Relaxed point defects in Mo2TeSe3 (Cmce)

Each is one defect in a periodic cell, named by the atoms that it adds and removes. Nearby atoms may have rearranged, and its site needn't be the most stable one. Unless it was free, the lattice is the bulk crystal's, which may come from another functional.

Mo in place of one Te atom (Mo25Se36Te11, charge +1, atomic moments summing to 0.9 μB), relaxed in r2SCAN+rVV10:
72
Lattice="-10.073 -5.817 0 10.073 -5.817 0 0 0 13.4983" pbc="T T T"
Te -3.369 -1.95 1.437
Te 3.345 -1.95 1.438
Mo -0.043 -7.798 1.578
Se -1.653 -10.557 1.688
Se 1.625 -10.552 1.692
Se -3.276 -7.779 1.714
Se 3.252 -7.777 1.711
Se -5.026 -4.858 1.66
Se -1.632 -4.929 1.679
Se 1.61 -4.929 1.674
Se 5.004 -4.855 1.656
Se -0.013 -1.912 1.705
Mo -5.015 -6.771 3.305
Mo 4.989 -6.769 3.301
Mo -8.412 -6.733 3.307
Mo 8.386 -6.734 3.309
Mo -6.706 -3.908 3.321
Mo -3.349 -3.932 3.311
Mo -0.011 -3.885 3.316
Mo 3.325 -3.934 3.309
Mo 6.682 -3.91 3.322
Mo -0.018 -9.587 3.422
Mo -1.588 -6.847 3.387
Mo 1.56 -6.845 3.375
Se 6.695 -7.758 4.891
Se 3.35 -1.945 4.89
Se -5.021 -4.861 4.964
Se 4.995 -4.864 4.963
Se -8.364 -4.843 4.988
Se -1.662 -4.83 4.978
Se 1.639 -4.838 4.975
Se 8.338 -4.846 4.991
Se -0.012 -7.753 5.144
Te -3.386 -7.786 5.224
Te 3.356 -7.781 5.218
Te -0.011 -1.908 5.191
Te 0.001 -9.69 8.265
Te -3.352 -3.86 8.264
Te 3.354 -3.859 8.264
Se -3.356 -9.689 8.536
Se 3.36 -9.689 8.535
Se -8.381 -6.776 8.491
Se -5.041 -6.783 8.491
Se -1.672 -6.778 8.488
Se 1.676 -6.777 8.489
Se 5.045 -6.783 8.49
Se 8.385 -6.776 8.491
Se 0.002 -3.87 8.533
Mo -3.352 -7.721 10.139
Mo 0.002 -7.722 10.132
Mo 3.356 -7.722 10.138
Mo -8.393 -4.86 10.148
Mo -5.032 -4.864 10.14
Mo -1.672 -4.864 10.146
Mo 1.676 -4.864 10.147
Mo 5.036 -4.864 10.139
Mo 8.397 -4.86 10.149
Mo 0.002 -1.901 10.132
Mo -6.714 -7.72 10.151
Mo 6.718 -7.72 10.151
Se -3.354 -3.873 11.749
Se 3.358 -3.873 11.749
Se 0.002 -9.668 11.758
Se -8.403 -6.779 11.793
Se -5.023 -6.78 11.792
Se -1.667 -6.791 11.799
Se 1.672 -6.79 11.798
Se 5.027 -6.779 11.791
Se -1.667 -0.963 11.795
Te -3.36 -9.679 12.013
Te 3.364 -9.68 12.014
Te 0.001 -3.851 12.016

Mo in place of one Te atom (Mo25Se36Te11, charge -1, atomic moments summing to 0.8 μB), loosely relaxed in r2SCAN+rVV10:
72
Lattice="-10.073 -5.817 0 10.073 -5.817 0 0 0 13.4983" pbc="T T T"
Te -3.335 -1.964 1.444
Te 3.326 -1.959 1.445
Se -1.681 -4.942 1.62
Se 1.673 -4.941 1.619
Se -1.645 -10.548 1.673
Se 1.634 -10.543 1.673
Se -3.417 -7.794 1.699
Se 3.403 -7.794 1.701
Se -5.047 -4.884 1.692
Se 5.038 -4.886 1.689
Se -0.005 -1.905 1.676
Mo -0.009 -7.032 2.039
Mo -0.002 -3.908 3.249
Mo -0.007 -9.613 3.34
Mo -5.079 -6.812 3.341
Mo 5.068 -6.814 3.339
Mo -8.418 -6.735 3.296
Mo 8.405 -6.738 3.298
Mo -6.698 -3.889 3.336
Mo -3.347 -3.944 3.318
Mo 3.337 -3.944 3.315
Mo 6.685 -3.888 3.333
Mo -1.949 -6.821 3.449
Mo 1.937 -6.81 3.45
Se -0.005 -7.666 4.904
Se -3.304 -1.965 4.916
Se 3.294 -1.964 4.915
Se -1.673 -10.633 4.964
Se 1.658 -10.631 4.964
Se -5.033 -4.876 4.972
Se 5.022 -4.877 4.969
Se -1.666 -4.824 4.98
Se 1.659 -4.818 4.984
Te -0.004 -1.952 5.152
Te -3.51 -7.861 5.353
Te 3.497 -7.854 5.353
Te 0.009 -9.697 8.253
Te -3.346 -3.882 8.272
Te 3.367 -3.882 8.273
Se -5.039 -6.799 8.506
Se -1.663 -6.799 8.491
Se 1.685 -6.799 8.493
Se 5.061 -6.799 8.505
Se -6.705 -3.896 8.544
Se 0.011 -3.895 8.545
Se 6.727 -3.895 8.545
Se -1.675 -0.984 8.498
Se 1.697 -0.985 8.497
Mo -3.343 -7.743 10.144
Mo 0.011 -7.744 10.144
Mo 3.366 -7.743 10.144
Mo -8.389 -4.879 10.148
Mo 8.411 -4.879 10.15
Mo 0.011 -1.925 10.142
Mo -6.708 -7.742 10.162
Mo 6.729 -7.743 10.162
Mo -5.026 -4.882 10.155
Mo -1.667 -4.889 10.155
Mo 1.69 -4.889 10.156
Mo 5.048 -4.882 10.154
Se 0.011 -9.697 11.762
Se -5.014 -6.801 11.803
Se -1.663 -6.812 11.808
Se 1.686 -6.813 11.809
Se 5.036 -6.801 11.802
Se -3.347 -3.895 11.762
Se 3.369 -3.894 11.762
Se -1.655 -0.979 11.802
Se 1.676 -0.978 11.8
Te -3.342 -9.697 12.027
Te -6.709 -3.882 12.028
Te 0.01 -3.881 12.026

One Se vacancy (Mo64Se95Te32, charge -2), relaxed in r2SCAN+rVV10:
191
Lattice="-13.4306 11.6339 0 -13.4306 -11.6339 0 0 11.6339 13.4983" pbc="T T T"
Te -13.374 -7.899 1.519
Te -16.78 -1.958 1.481
Te -10.074 -1.965 1.482
Te -20.171 3.843 1.487
Te -13.429 3.879 1.479
Te -6.709 3.865 1.479
Te -16.762 9.697 1.498
Te -10.076 9.798 1.477
Se -18.445 -4.856 1.703
Se -15.097 -4.882 1.707
Se -11.742 -4.89 1.716
Se -8.425 -4.883 1.704
Se -13.425 -1.949 1.747
Se -6.714 -1.949 1.748
Se -21.868 0.922 1.707
Se -18.491 0.959 1.71
Se -15.096 0.969 1.704
Se -11.761 0.967 1.703
Se -8.38 0.962 1.703
Se -5.03 0.958 1.709
Se -16.791 3.882 1.743
Se -10.069 3.888 1.74
Se -18.463 6.78 1.706
Se -15.114 6.812 1.701
Se -11.735 6.82 1.7
Se -8.407 6.811 1.703
Se -20.148 -1.937 1.76
Se -1.584 0.978 1.759
Se -23.55 3.732 1.834
Se -3.339 3.86 1.758
Se -13.353 9.807 1.814
Mo -13.421 -3.917 3.35
Mo -16.789 1.912 3.344
Mo -10.071 1.916 3.342
Mo -11.744 4.885 3.347
Mo -8.392 4.878 3.348
Mo -20.162 7.714 3.345
Mo -6.703 7.727 3.347
Mo -15.091 -6.791 3.367
Mo -11.786 -6.789 3.386
Mo -16.773 -3.916 3.362
Mo -10.079 -3.922 3.368
Mo -21.813 -0.957 3.397
Mo -18.457 -0.959 3.361
Mo -15.103 -0.952 3.354
Mo -11.749 -0.952 3.355
Mo -8.396 -0.957 3.354
Mo -5.036 -0.958 3.362
Mo -23.532 1.723 3.428
Mo -20.161 1.891 3.375
Mo -13.427 1.917 3.362
Mo -6.713 1.906 3.363
Mo -3.354 1.903 3.369
Mo -21.831 4.843 3.37
Mo -18.476 4.856 3.352
Mo -15.11 4.883 3.351
Mo -5.027 4.862 3.354
Mo -16.792 7.729 3.367
Mo -13.419 7.748 3.35
Mo -10.07 7.763 3.363
Mo -15.111 10.71 3.39
Mo -11.634 10.809 3.419
Mo -13.436 13.543 3.516
Se -15.093 -4.862 5.007
Se -11.76 -4.864 5.021
Se -16.774 -1.949 4.965
Se -10.073 -1.948 4.964
Se -18.452 0.963 5.009
Se -15.118 0.971 5.002
Se -11.738 0.971 5.003
Se -8.406 0.966 5.003
Se -5.034 0.962 5.014
Se -20.156 3.863 4.967
Se -13.427 3.893 4.955
Se -6.714 3.879 4.958
Se -21.825 6.762 5.013
Se -18.487 6.775 5.002
Se -15.09 6.802 5.006
Se -11.757 6.806 4.998
Se -8.383 6.793 5.001
Se -5.035 6.776 5.005
Se -16.787 9.688 4.979
Se -10.076 9.697 5.009
Se -13.443 15.523 5.033
Se -21.825 0.958 5.059
Se -15.15 12.598 5.074
Se -11.77 12.612 5.133
Te -13.427 -1.956 5.23
Te -23.512 3.803 5.232
Te -16.788 3.872 5.225
Te -10.071 3.878 5.224
Te -3.356 3.863 5.24
Te -20.151 9.671 5.229
Te -13.387 9.711 5.234
Te -6.691 9.668 5.248
Te -20.141 1.952 8.24
Te -13.431 1.955 8.232
Te -6.714 1.952 8.241
Te -23.5 7.767 8.236
Te -16.783 7.767 8.238
Te -10.07 7.767 8.242
Te -3.355 7.766 8.242
Te -13.43 13.588 8.245
Se -13.429 -3.879 8.507
Se -15.121 -0.967 8.463
Se -11.738 -0.969 8.459
Se -16.788 1.942 8.506
Se -10.07 1.943 8.503
Se -8.383 4.85 8.471
Se -21.812 4.851 8.466
Se -18.477 4.851 8.467
Se -15.096 4.852 8.466
Se -11.76 4.852 8.468
Se -5.046 4.851 8.47
Se -20.143 7.756 8.507
Se -13.427 7.758 8.508
Se -6.714 7.756 8.512
Se -21.833 10.67 8.463
Se -18.452 10.668 8.466
Se -15.116 10.668 8.469
Se -11.737 10.668 8.469
Se -8.401 10.667 8.468
Se -5.023 10.668 8.469
Se -16.786 13.576 8.509
Se -10.07 13.575 8.509
Se -15.097 16.486 8.47
Se -11.76 16.485 8.47
Mo -13.429 -1.91 10.103
Mo -15.107 0.952 10.113
Mo -11.751 0.951 10.106
Mo -20.144 3.907 10.13
Mo -16.786 3.907 10.109
Mo -13.428 3.905 10.127
Mo -10.075 3.902 10.112
Mo -6.714 3.905 10.132
Mo -21.823 6.769 10.119
Mo -18.463 6.768 10.118
Mo -15.106 6.767 10.12
Mo -11.75 6.767 10.123
Mo -8.392 6.767 10.123
Mo -5.034 6.768 10.123
Mo -23.5 9.724 10.123
Mo -20.145 9.724 10.107
Mo -16.784 9.723 10.128
Mo -13.427 9.722 10.111
Mo -10.068 9.723 10.13
Mo -6.713 9.722 10.113
Mo -3.355 9.723 10.129
Mo -21.827 12.586 10.118
Mo -18.466 12.585 10.119
Mo -15.108 12.586 10.122
Mo -11.749 12.585 10.121
Mo -8.391 12.584 10.12
Mo -5.033 12.585 10.12
Mo -16.788 15.541 10.113
Mo -13.428 15.542 10.133
Mo -10.07 15.542 10.111
Mo -15.107 18.404 10.122
Mo -11.749 18.405 10.12
Se -13.428 1.936 11.723
Se -23.501 7.762 11.731
Se -16.785 7.756 11.729
Se -10.071 7.756 11.733
Se -3.355 7.758 11.733
Se -20.147 13.571 11.73
Se -13.427 13.574 11.733
Se -6.712 13.574 11.731
Se -15.116 4.849 11.773
Se -11.742 4.847 11.775
Se -8.407 4.847 11.774
Se -18.453 4.852 11.772
Se -25.193 10.671 11.762
Se -21.813 10.668 11.768
Se -18.477 10.667 11.77
Se -15.095 10.667 11.772
Se -11.76 10.668 11.774
Se -8.38 10.668 11.774
Se -5.044 10.668 11.773
Se -1.663 10.67 11.767
Se -18.456 16.485 11.775
Se -15.119 16.487 11.774
Se -11.736 16.488 11.773
Se -8.403 16.487 11.772
Te -10.084 1.943 12.002
Te -16.782 1.951 11.999
Te -20.143 7.77 11.997
Te -13.428 7.767 12.001
Te -6.714 7.767 12.002
Te -16.788 13.584 11.999
Te -10.07 13.585 11.999
Te -13.427 19.41 11.999

One Mo vacancy (Mo63Se96Te32, charge -4), relaxed in r2SCAN+rVV10:
191
Lattice="-13.4306 11.6339 0 -13.4306 -11.6339 0 0 11.6339 13.4983" pbc="T T T"
Te -13.475 -7.837 1.419
Te -16.754 -1.979 1.51
Te -10.092 -1.944 1.492
Te -20.15 3.829 1.503
Te -13.428 3.876 1.501
Te -6.717 3.862 1.503
Te -16.825 9.657 1.5
Te -10.066 9.69 1.506
Se -18.423 -4.873 1.729
Se -15.063 -4.883 1.743
Se -8.468 -4.892 1.739
Se -21.754 0.917 1.71
Se -18.445 0.944 1.731
Se -5.085 0.943 1.716
Se -1.723 0.925 1.681
Se -15.086 0.974 1.723
Se -11.764 0.986 1.721
Se -8.404 0.974 1.715
Se -18.49 6.757 1.724
Se -15.134 6.782 1.724
Se -11.74 6.795 1.726
Se -8.393 6.784 1.729
Se -11.77 -4.811 1.751
Se -20.112 -1.966 1.771
Se -6.757 -1.963 1.764
Se -13.427 -1.906 1.756
Se -25.183 0.998 1.753
Se -3.366 3.845 1.753
Se -16.785 3.869 1.763
Se -10.076 3.89 1.762
Se -13.439 9.698 1.762
Se -23.603 3.849 1.987
Mo -15.139 -6.817 3.364
Mo -16.755 -3.929 3.389
Mo -13.41 -3.841 3.366
Mo -10.096 -3.843 3.392
Mo -21.784 -0.979 3.382
Mo -18.432 -0.974 3.38
Mo -5.074 -0.974 3.37
Mo -15.09 -0.925 3.381
Mo -11.753 -0.92 3.377
Mo -8.416 -0.927 3.371
Mo -23.396 1.833 3.374
Mo -20.115 1.868 3.397
Mo -16.767 1.907 3.37
Mo -13.425 1.93 3.386
Mo -10.08 1.93 3.365
Mo -6.739 1.907 3.381
Mo -3.391 1.868 3.352
Mo -21.798 4.819 3.385
Mo -18.462 4.837 3.373
Mo -5.043 4.837 3.378
Mo -15.107 4.865 3.374
Mo -11.753 4.878 3.375
Mo -8.399 4.865 3.376
Mo -20.181 7.705 3.364
Mo -16.817 7.705 3.382
Mo -13.44 7.728 3.363
Mo -10.065 7.729 3.386
Mo -6.688 7.705 3.368
Mo -15.153 10.653 3.366
Mo -11.753 10.674 3.372
Mo -13.541 13.466 3.369
Se -13.326 15.486 4.751
Se -15.04 -4.894 5.014
Se -11.738 -4.796 5.019
Se -16.75 -1.962 4.987
Se -10.078 -1.905 4.998
Se -18.422 0.944 5.034
Se -5.059 0.944 5.019
Se -15.102 0.975 5.037
Se -11.741 0.987 5.031
Se -8.419 0.974 5.029
Se -20.141 3.845 4.996
Se -13.429 3.891 4.989
Se -6.721 3.869 4.988
Se -21.87 6.749 5.011
Se -18.512 6.761 5.022
Se -15.112 6.784 5.021
Se -11.766 6.796 5.023
Se -8.372 6.783 5.025
Se -5.016 6.756 5.027
Se -16.824 9.668 4.979
Se -10.068 9.7 4.985
Se -15.18 12.551 5.037
Se -11.754 12.634 4.99
Se -21.786 0.926 5.065
Te -3.355 3.827 5.247
Te -16.788 3.863 5.249
Te -10.077 3.877 5.249
Te -20.181 9.655 5.241
Te -13.439 9.691 5.24
Te -6.682 9.658 5.248
Te -13.414 -1.941 5.262
Te -23.467 3.796 5.324
Te -20.148 1.955 8.233
Te -13.429 1.955 8.248
Te -6.716 1.953 8.247
Te -23.506 7.768 8.222
Te -16.788 7.769 8.244
Te -10.075 7.769 8.248
Te -3.355 7.769 8.24
Te -13.43 13.594 8.223
Se -13.427 -3.874 8.503
Se -15.121 -0.962 8.475
Se -11.739 -0.964 8.472
Se -16.787 1.943 8.516
Se -10.074 1.944 8.517
Se -21.817 4.854 8.461
Se -18.477 4.852 8.473
Se -15.096 4.852 8.472
Se -11.764 4.854 8.478
Se -8.384 4.853 8.476
Se -5.047 4.852 8.471
Se -20.149 7.757 8.512
Se -13.428 7.758 8.512
Se -6.717 7.756 8.516
Se -21.837 10.669 8.474
Se -18.457 10.668 8.471
Se -15.117 10.67 8.471
Se -11.74 10.67 8.469
Se -8.406 10.669 8.471
Se -5.025 10.671 8.472
Se -16.788 13.576 8.51
Se -10.074 13.578 8.501
Se -15.096 16.484 8.464
Se -11.76 16.487 8.463
Mo -13.429 -1.91 10.114
Mo -15.106 0.956 10.13
Mo -11.75 0.953 10.127
Mo -20.15 3.91 10.13
Mo -16.783 3.91 10.118
Mo -13.433 3.907 10.14
Mo -10.074 3.908 10.12
Mo -6.715 3.909 10.135
Mo -21.827 6.769 10.127
Mo -18.466 6.771 10.124
Mo -15.106 6.77 10.121
Mo -11.754 6.772 10.132
Mo -8.396 6.768 10.13
Mo -5.036 6.769 10.124
Mo -23.504 9.721 10.134
Mo -20.146 9.725 10.116
Mo -16.787 9.725 10.132
Mo -13.429 9.721 10.115
Mo -10.073 9.723 10.134
Mo -6.714 9.724 10.115
Mo -3.359 9.724 10.134
Mo -21.827 12.588 10.128
Mo -18.466 12.586 10.124
Mo -15.106 12.588 10.12
Mo -11.753 12.587 10.121
Mo -8.397 12.59 10.119
Mo -5.036 12.588 10.124
Mo -16.788 15.543 10.113
Mo -13.428 15.542 10.128
Mo -10.07 15.54 10.108
Mo -15.107 18.402 10.118
Mo -11.749 18.406 10.116
Se -13.429 1.944 11.747
Se -23.506 7.758 11.735
Se -16.784 7.758 11.736
Se -10.076 7.76 11.745
Se -3.355 7.756 11.732
Se -20.146 13.576 11.738
Se -13.429 13.578 11.731
Se -6.716 13.577 11.732
Se -18.457 4.852 11.775
Se -15.117 4.854 11.786
Se -11.743 4.853 11.785
Se -8.407 4.85 11.784
Se -25.193 10.67 11.78
Se -21.816 10.669 11.777
Se -18.476 10.668 11.777
Se -15.096 10.669 11.774
Se -11.763 10.67 11.776
Se -8.382 10.671 11.773
Se -5.048 10.671 11.777
Se -1.667 10.669 11.777
Se -18.456 16.486 11.777
Se -15.118 16.486 11.772
Se -11.738 16.488 11.77
Se -8.407 16.485 11.776
Te -16.786 1.956 12.015
Te -10.073 1.96 12.024
Te -20.146 7.769 12.004
Te -13.427 7.768 12.026
Te -6.718 7.769 12.009
Te -16.786 13.587 12.001
Te -10.074 13.589 12
Te -13.428 19.403 12

One Te vacancy (Mo64Se96Te31, charge -2), relaxed in r2SCAN+rVV10:
191
Lattice="-13.4306 11.6339 0 -13.4306 -11.6339 0 0 11.6339 13.4983" pbc="T T T"
Te -16.766 -1.983 1.479
Te -10.099 -1.983 1.478
Te -20.199 3.847 1.47
Te -6.667 3.847 1.469
Te -13.432 3.862 1.476
Te -16.78 9.698 1.477
Te -10.082 9.697 1.477
Se -18.415 -4.876 1.692
Se -15.025 -4.929 1.707
Se -11.839 -4.928 1.705
Se -8.45 -4.876 1.691
Se -20.141 -1.949 1.735
Se -6.724 -1.948 1.734
Se -21.848 0.965 1.712
Se -18.487 0.953 1.697
Se -15.1 0.959 1.702
Se -11.765 0.958 1.702
Se -8.378 0.954 1.696
Se -5.015 0.966 1.711
Se -16.807 3.872 1.738
Se -10.059 3.872 1.738
Se -18.475 6.775 1.692
Se -15.128 6.781 1.695
Se -11.736 6.781 1.696
Se -8.389 6.775 1.692
Se -13.432 9.703 1.749
Se -13.433 -1.962 1.759
Se -25.278 1.049 1.752
Se -1.586 1.051 1.751
Se -23.695 3.875 1.819
Se -3.172 3.876 1.815
Mo -18.46 -0.968 3.345
Mo -8.406 -0.968 3.344
Mo -16.796 1.904 3.337
Mo -10.069 1.904 3.336
Mo -21.872 4.854 3.347
Mo -18.497 4.854 3.34
Mo -15.12 4.862 3.346
Mo -11.745 4.862 3.346
Mo -8.367 4.853 3.34
Mo -4.994 4.853 3.347
Mo -20.173 7.716 3.328
Mo -13.433 7.721 3.338
Mo -6.692 7.715 3.329
Mo -14.908 -6.75 3.438
Mo -11.959 -6.743 3.439
Mo -16.753 -3.938 3.36
Mo -13.431 -3.914 3.388
Mo -10.113 -3.938 3.36
Mo -21.821 -0.959 3.352
Mo -15.106 -0.955 3.356
Mo -11.759 -0.955 3.356
Mo -5.044 -0.959 3.351
Mo -23.541 1.875 3.375
Mo -20.162 1.896 3.357
Mo -13.433 1.908 3.362
Mo -6.704 1.897 3.356
Mo -3.322 1.878 3.373
Mo -16.801 7.722 3.351
Mo -10.064 7.721 3.352
Mo -15.106 10.688 3.364
Mo -11.759 10.686 3.365
Mo -13.432 13.549 3.533
Se -16.783 -1.961 4.956
Se -10.082 -1.96 4.955
Se -21.84 0.955 5.013
Se -18.463 0.953 4.994
Se -15.127 0.968 5.002
Se -11.738 0.968 5.002
Se -8.402 0.953 4.994
Se -5.024 0.956 5.011
Se -20.184 3.868 4.952
Se -13.433 3.879 4.956
Se -6.682 3.867 4.952
Se -21.842 6.763 4.989
Se -18.501 6.774 4.986
Se -15.109 6.78 4.994
Se -11.757 6.78 4.995
Se -8.364 6.773 4.987
Se -5.023 6.762 4.989
Se -16.795 9.681 4.957
Se -10.07 9.68 4.959
Se -15.098 -4.868 5.052
Se -11.766 -4.866 5.055
Se -15.133 12.56 5.072
Se -11.732 12.558 5.072
Se -13.432 15.459 5.148
Te -13.433 -1.939 5.248
Te -23.566 3.872 5.227
Te -16.81 3.863 5.216
Te -10.055 3.863 5.216
Te -3.3 3.873 5.226
Te -20.159 9.666 5.218
Te -13.433 9.671 5.233
Te -6.706 9.665 5.22
Te -20.143 1.954 8.239
Te -13.43 1.951 8.24
Te -6.718 1.954 8.239
Te -23.503 7.773 8.241
Te -16.788 7.77 8.238
Te -10.073 7.77 8.238
Te -3.358 7.773 8.24
Te -13.43 13.581 8.245
Se -13.431 -3.872 8.508
Se -15.12 -0.961 8.473
Se -11.741 -0.961 8.473
Se -16.785 1.942 8.512
Se -10.076 1.943 8.513
Se -21.814 4.85 8.465
Se -18.476 4.851 8.468
Se -15.1 4.853 8.464
Se -11.761 4.854 8.464
Se -8.384 4.851 8.468
Se -5.047 4.852 8.467
Se -20.147 7.759 8.507
Se -13.43 7.758 8.505
Se -6.714 7.76 8.507
Se -21.838 10.672 8.47
Se -18.457 10.669 8.466
Se -15.12 10.668 8.467
Se -11.741 10.667 8.467
Se -8.404 10.67 8.466
Se -5.022 10.672 8.469
Se -16.789 13.575 8.51
Se -10.072 13.577 8.509
Se -15.099 16.486 8.469
Se -11.762 16.487 8.469
Mo -13.43 -1.909 10.113
Mo -15.106 0.959 10.127
Mo -11.755 0.958 10.127
Mo -20.145 3.907 10.129
Mo -16.783 3.908 10.112
Mo -13.43 3.908 10.121
Mo -10.077 3.91 10.112
Mo -6.716 3.908 10.129
Mo -21.825 6.768 10.119
Mo -18.467 6.77 10.117
Mo -15.107 6.768 10.118
Mo -11.754 6.768 10.119
Mo -8.394 6.77 10.117
Mo -5.037 6.77 10.12
Mo -23.504 9.727 10.132
Mo -20.147 9.725 10.11
Mo -16.788 9.723 10.128
Mo -13.43 9.721 10.11
Mo -10.073 9.724 10.128
Mo -6.714 9.726 10.109
Mo -3.357 9.727 10.132
Mo -21.827 12.59 10.123
Mo -18.469 12.587 10.119
Mo -15.109 12.585 10.122
Mo -11.75 12.585 10.121
Mo -8.393 12.587 10.119
Mo -5.032 12.59 10.123
Mo -16.79 15.542 10.111
Mo -13.431 15.541 10.129
Mo -10.072 15.542 10.111
Mo -15.108 18.405 10.12
Mo -11.753 18.406 10.119
Se -13.43 1.955 11.741
Se -23.503 7.759 11.731
Se -16.787 7.756 11.728
Se -10.074 7.757 11.729
Se -3.358 7.759 11.731
Se -20.147 13.577 11.732
Se -13.43 13.575 11.732
Se -6.714 13.576 11.732
Se -15.111 4.849 11.775
Se -11.751 4.85 11.775
Se -18.453 4.854 11.77
Se -8.409 4.854 11.771
Se -25.195 10.673 11.776
Se -21.814 10.671 11.773
Se -18.479 10.668 11.771
Se -15.099 10.667 11.771
Se -11.763 10.667 11.772
Se -8.383 10.669 11.771
Se -5.048 10.671 11.773
Se -1.666 10.673 11.775
Se -18.458 16.487 11.772
Se -15.121 16.487 11.771
Se -11.741 16.488 11.772
Se -8.404 16.486 11.772
Te -16.783 1.958 12.008
Te -10.077 1.959 12.008
Te -20.146 7.769 11.997
Te -13.431 7.767 11.999
Te -6.717 7.771 11.997
Te -16.79 13.586 11.998
Te -10.071 13.587 11.998
Te -13.431 19.404 12
